Relaxed structures: I41/amd CaCrO4(110) on P-4m2 Si3Ge(210) [diamond structure (310)]

3 cells of CaCrO4(110) on 2 of Si3Ge(210), with [1-13] along [1-21]; the film is strained by +3.9% and −4.5% in the plane and −0.6% along its normal. The learned potential PET-MAD placed the film on the substrate, for up to three pairs of terminations. DFT then relaxed up to 6 Å on each side of the interface, with the rest of the substrate held and the rest of the film rigid, and the same atoms of each slab alone.

The interface (24 Ca, 24 Cr, 26 Ge, 12 H, 96 O and 78 Si atoms), relaxed in r2SCAN+rVV10:
260
Lattice="5.496 8.6493 0 -5.496 8.6493 0 0 0 57.6" pbc="T T F"
H -3.017 12.359 6.643
H 2.479 12.359 6.643
H -1.47 5.462 7.075
H -1.47 14.111 7.075
H 0.542 6.645 7.529
H 0.542 15.294 7.529
H 1.049 2.549 7.613
H 1.049 11.198 7.613
Si -2.503 4.599 7.712
H -0.571 9.408 7.724
H 4.925 9.408 7.724
Si -2.503 13.249 7.712
H -1.957 8.232 8.414
H 3.539 8.232 8.414
Ge 0.106 1.83 8.566
Si 1.391 6.06 8.608
Ge 0.106 10.479 8.566
Si 1.391 14.709 8.608
Si -1.403 3.449 9.441
Si -1.403 12.098 9.441
Si -2.807 7.753 9.536
Si 2.689 7.753 9.536
Ge 0 5.164 10.321
Si -4.101 9.532 10.328
Si 1.395 9.532 10.328
Ge 0 13.814 10.321
Si -1.398 6.901 11.203
Si 4.098 6.901 11.203
Si -2.747 11.25 11.18
Si 2.749 11.25 11.18
Ge -0.011 8.652 12.049
Ge 5.485 8.652 12.049
Si 1.411 4.33 12.054
Si 1.411 12.979 12.054
Si -2.745 6.053 12.928
Si 2.752 6.053 12.928
Si -1.411 10.383 12.915
Si 4.085 10.383 12.915
Ge 0 3.46 13.783
Si -4.095 7.784 13.783
Si 1.401 7.784 13.783
Ge 0 12.109 13.783
Si -1.401 5.19 14.648
Si -2.748 9.514 14.648
Si 2.748 9.514 14.648
Si -1.401 13.839 14.648
Si 1.401 2.595 15.512
Ge 0 6.919 15.512
Si 1.401 11.244 15.512
Ge 0 15.569 15.512
Si -2.748 4.325 16.378
Si 2.748 4.325 16.378
Si -1.401 8.649 16.378
Si 4.095 8.649 16.378
Ge 0 1.73 17.242
Si 1.401 6.055 17.242
Ge 0 10.379 17.242
Si 1.401 14.704 17.242
Si -1.401 3.46 18.107
Si -2.748 7.784 18.107
Si 2.748 7.784 18.107
Si -1.401 12.109 18.107
Ge 0 5.19 18.972
Si -4.095 9.514 18.972
Si 1.401 9.514 18.972
Ge 0 13.839 18.972
Si -1.401 6.919 19.837
Si 4.095 6.919 19.837
Si -2.748 11.244 19.837
Si 2.748 11.244 19.837
Ge 0 0 20.702
Si 1.401 4.325 20.702
Ge 0 8.649 20.702
Si 1.401 12.974 20.702
Si -2.748 6.055 21.567
Si 2.748 6.055 21.567
Si -1.401 10.379 21.567
Si 4.095 10.379 21.567
Ge 0 3.46 22.432
Si -4.095 7.784 22.432
Si 1.401 7.784 22.432
Ge 0 12.109 22.432
Si -1.401 5.19 23.297
Si -2.748 9.514 23.297
Si 2.748 9.514 23.297
Si -1.401 13.839 23.297
Si 1.401 2.595 24.162
Ge 0 6.919 24.162
Si 1.401 11.244 24.162
Ge 0 15.569 24.162
Si 4.071 8.633 25.028
Si -1.364 8.675 25.012
Si 2.728 12.972 24.978
Si -2.724 13.002 25.065
Ge 0.004 1.686 25.843
Si 1.376 14.675 25.878
Si 1.4 6.055 25.968
Ge -0.006 10.417 25.96
Si -1.382 3.438 26.625
Si -2.721 7.719 26.652
Si 2.692 7.862 26.831
Si -1.407 12.168 26.864
Si -4.063 9.411 27.497
Ge -0.03 5.115 27.673
Si 1.277 9.542 27.795
Ge 0.112 13.871 27.834
Si 4.47 7.266 28.245
Si -2.967 11.271 28.43
Si 2.79 11.343 28.401
Si -1.599 6.743 28.454
Si 2.263 13.585 29.14
Ge -5.101 8.584 29.515
Si 0.793 3.805 29.55
Ge -0.121 8.528 29.57
Si -0.905 1.984 29.715
Si -1.592 10.392 30.112
O 2.321 13.47 30.826
O -0.966 11.734 30.926
O 2.961 7.609 31.059
O -1.921 7.147 31.32
O 3.958 10.221 31.261
O -2.563 9.977 31.41
Cr -2.302 5.8 32.089
Cr 3.387 8.761 32.099
Ca 0.616 7.145 32.24
Ca 0.782 1.361 32.382
Ca 0.572 12.793 32.381
Cr -2.023 11.379 32.491
O -0.89 5.25 32.756
O 1.999 3.33 32.944
O 4.701 8.304 32.991
O 2.021 8.999 33.003
O -3.543 5.987 33.164
O -0.769 11.163 33.516
O 2.12 11.739 33.717
O -0.878 14.063 33.651
O 1.943 6.089 33.812
O -0.737 8.207 33.825
O -0.687 2.444 33.865
O -3.436 8.919 33.929
Cr 3.331 5.725 34.642
Ca 0.628 4.259 34.709
Cr 3.428 11.456 34.689
Ca 0.604 15.784 34.742
Cr -2.067 8.515 34.767
Ca 0.713 9.958 34.813
O -1.681 4.115 35.58
O 3.811 6.959 35.599
O -2.504 7.209 35.628
O -2.531 13.09 35.579
O 2.981 10.235 35.679
O -1.617 9.691 35.798
O 1.183 2.576 36.315
O 0.132 5.894 36.314
O 1.212 8.333 36.33
O -5.372 8.772 36.323
O 0.132 11.652 36.328
O 1.16 14.109 36.31
Cr 0.658 1.348 37.27
Ca -2.088 5.674 37.274
Cr 0.658 7.114 37.27
Ca 3.408 8.557 37.274
Ca -2.088 11.44 37.274
Cr 0.658 12.88 37.27
O -0.582 1.818 38.233
O 1.901 6.634 38.224
O -0.582 7.584 38.233
O -3.595 9.517 38.224
O 1.901 12.4 38.224
O -0.582 13.35 38.233
O 1.901 3.751 38.87
O -0.579 4.707 38.866
O -3.595 6.634 38.87
O 1.901 9.517 38.87
O -0.579 10.473 38.866
O -0.579 16.239 38.866
Cr 0.66 4.231 39.826
Ca 3.407 5.675 39.82
Ca -2.089 8.558 39.82
Cr 0.66 9.997 39.826
Ca 3.407 11.441 39.82
Cr 0.66 15.763 39.826
O 0.088 3.091 40.845
O 1.229 5.375 40.842
O -4.267 8.258 40.842
O 0.088 8.857 40.845
O 1.229 11.141 40.842
O 0.088 14.624 40.845
O -2.662 4.536 41.318
O -1.522 6.819 41.328
O 2.834 7.419 41.318
O 3.974 9.703 41.328
O -2.662 10.302 41.318
O -1.522 12.586 41.328
Ca 0.66 1.35 42.346
Cr -2.09 5.673 42.342
Ca 0.66 7.116 42.346
Cr 3.406 8.556 42.342
Cr -2.09 11.439 42.342
Ca 0.66 12.882 42.346
O -0.847 5.192 43.296
O -3.33 6.142 43.305
O 4.649 8.076 43.296
O 2.166 9.025 43.305
O -0.847 10.959 43.296
O -3.33 11.909 43.305
O -0.847 2.31 43.942
O 2.169 6.149 43.938
O -0.847 8.076 43.942
O -3.327 9.032 43.938
O 2.169 11.915 43.938
O -0.847 13.842 43.942
Ca 0.659 4.234 44.892
Cr 3.408 5.672 44.898
Cr -2.088 8.555 44.898
Ca 0.659 10 44.892
Cr 3.408 11.438 44.898
Ca 0.659 15.766 44.892
O -1.569 4.015 45.846
O 3.927 6.898 45.846
O -1.569 9.781 45.846
O -2.611 7.334 45.851
O 2.885 10.217 45.851
O -2.611 13.101 45.851
O 1.096 2.603 46.505
O 0.215 5.875 46.488
O 1.096 8.37 46.505
O -5.281 8.758 46.488
O 0.215 11.641 46.488
O 1.096 14.136 46.505
Cr 0.658 1.349 47.442
Cr 0.659 7.115 47.442
Cr 0.658 12.881 47.442
Ca -2.089 5.673 47.461
Ca 3.407 8.556 47.461
Ca -2.089 11.439 47.461
O -0.676 1.702 48.336
O 1.998 6.747 48.323
O -0.676 7.469 48.336
O -3.498 9.63 48.323
O 1.998 12.513 48.323
O -0.676 13.235 48.336
O 2.005 3.806 49.121
O -0.677 4.642 49.1
O -3.491 6.689 49.121
O 2.005 9.573 49.121
O -0.677 10.408 49.1
O -0.677 16.174 49.1
Ca 3.404 5.672 49.826
Ca -2.092 8.555 49.826
Ca 3.404 11.438 49.826
Cr 0.658 4.23 50.02
Cr 0.658 9.996 50.02
Cr 0.658 15.762 50.02
O 0.085 3.015 50.927
O 1.217 5.457 50.918
O -4.279 8.341 50.918
O 0.085 8.781 50.927
O 1.217 11.224 50.918
O 0.085 14.547 50.927

The strained slab of I41/amd CaCrO4(110) alone (24 Ca, 24 Cr and 96 O atoms), relaxed in r2SCAN+rVV10:
144
Lattice="5.496 8.6493 0 -5.496 8.6493 0 0 0 33.6" pbc="T T F"
O -2.655 4.431 6.964
O -1.527 6.873 6.972
O 2.841 7.314 6.964
O 3.969 9.756 6.972
O -2.655 10.198 6.964
O -1.527 12.639 6.972
Cr -2.088 5.648 7.873
Cr 3.408 8.531 7.873
Cr -2.088 11.414 7.873
Ca 0.66 1.323 8.046
Ca 0.66 7.09 8.046
Ca 0.66 12.856 8.046
O -0.738 5.233 8.773
O -3.431 6.055 8.785
O 4.758 8.117 8.773
O 2.065 8.938 8.785
O -0.738 11 8.773
O -3.431 11.821 8.785
O -0.743 2.408 9.56
O 2.068 5.999 9.552
O -0.743 8.174 9.56
O -3.428 8.882 9.552
O 2.068 11.765 9.552
O -0.743 13.94 9.56
Ca 0.66 4.207 10.428
Cr 3.408 5.649 10.441
Cr -2.088 8.532 10.441
Ca 0.66 9.973 10.428
Cr 3.408 11.415 10.441
Ca 0.66 15.74 10.428
O -1.654 4.019 11.384
O 3.842 6.902 11.384
O -2.525 7.288 11.394
O -1.654 9.785 11.384
O 2.971 10.171 11.394
O -2.525 13.054 11.394
O 1.183 2.553 12.041
O 0.135 5.87 12.032
O 1.183 8.319 12.041
O -5.361 8.753 12.032
O 0.135 11.636 12.032
O 1.183 14.085 12.041
Cr 0.661 1.324 12.986
Ca -2.086 5.65 12.99
Cr 0.661 7.09 12.986
Ca 3.41 8.533 12.99
Ca -2.086 11.416 12.99
Cr 0.661 12.856 12.986
O -0.58 1.794 13.948
O 1.903 6.61 13.939
O -0.58 7.56 13.948
O -3.593 9.493 13.939
O 1.903 12.376 13.939
O -0.58 13.326 13.948
O 1.903 3.727 14.586
O -0.577 4.683 14.581
O -3.592 6.61 14.586
O 1.903 9.493 14.586
O -0.577 10.449 14.581
O -0.577 16.215 14.581
Cr 0.662 4.207 15.541
Ca 3.41 5.651 15.536
Ca -2.086 8.534 15.536
Cr 0.662 9.973 15.541
Ca 3.41 11.417 15.536
Cr 0.662 15.739 15.541
O 0.09 3.067 16.561
O 1.232 5.351 16.558
O -4.264 8.234 16.558
O 0.09 8.833 16.561
O 1.232 11.117 16.558
O 0.09 14.6 16.561
O -2.66 4.512 17.034
O -1.519 6.795 17.044
O 2.836 7.395 17.034
O 3.977 9.678 17.044
O -2.659 10.278 17.034
O -1.519 12.562 17.044
Ca 0.662 1.325 18.062
Cr -2.087 5.649 18.058
Ca 0.662 7.092 18.062
Cr 3.409 8.532 18.058
Cr -2.087 11.415 18.058
Ca 0.662 12.858 18.062
O -0.845 5.168 19.012
O -3.328 6.118 19.02
O 4.651 8.052 19.012
O 2.168 9.001 19.02
O -0.845 10.935 19.012
O -3.328 11.884 19.02
O -0.844 2.286 19.658
O 2.171 6.125 19.653
O -0.844 8.052 19.658
O -3.325 9.008 19.653
O 2.171 11.891 19.653
O -0.845 13.818 19.658
Ca 0.662 4.21 20.608
Cr 3.41 5.648 20.613
Cr -2.086 8.531 20.613
Ca 0.662 9.976 20.608
Cr 3.41 11.414 20.613
Ca 0.662 15.742 20.608
O -1.566 3.991 21.562
O 3.93 6.874 21.562
O -2.608 7.31 21.566
O -1.566 9.757 21.562
O 2.888 10.193 21.566
O -2.608 13.076 21.566
O 1.098 2.579 22.221
O 0.217 5.851 22.204
O 1.098 8.345 22.221
O -5.279 8.734 22.204
O 0.217 11.617 22.204
O 1.098 14.112 22.221
Cr 0.661 1.324 23.157
Ca -2.086 5.649 23.177
Cr 0.661 7.091 23.157
Ca 3.41 8.532 23.177
Ca -2.086 11.415 23.177
Cr 0.661 12.857 23.157
O 2.001 6.723 24.038
O -3.495 9.606 24.038
O 2.001 12.489 24.038
O -0.674 1.678 24.052
O -0.674 7.444 24.052
O -0.674 13.211 24.052
O 2.007 3.782 24.837
O -0.674 4.618 24.816
O -3.489 6.665 24.837
O 2.007 9.549 24.837
O -0.674 10.384 24.816
O -0.674 16.15 24.816
Ca 3.406 5.648 25.542
Ca -2.09 8.531 25.542
Ca 3.406 11.414 25.542
Cr 0.66 4.206 25.735
Cr 0.66 9.972 25.735
Cr 0.66 15.738 25.735
O 0.088 2.991 26.643
O 1.219 5.433 26.634
O -4.277 8.316 26.634
O 0.088 8.757 26.643
O 1.219 11.2 26.634
O 0.087 14.523 26.643
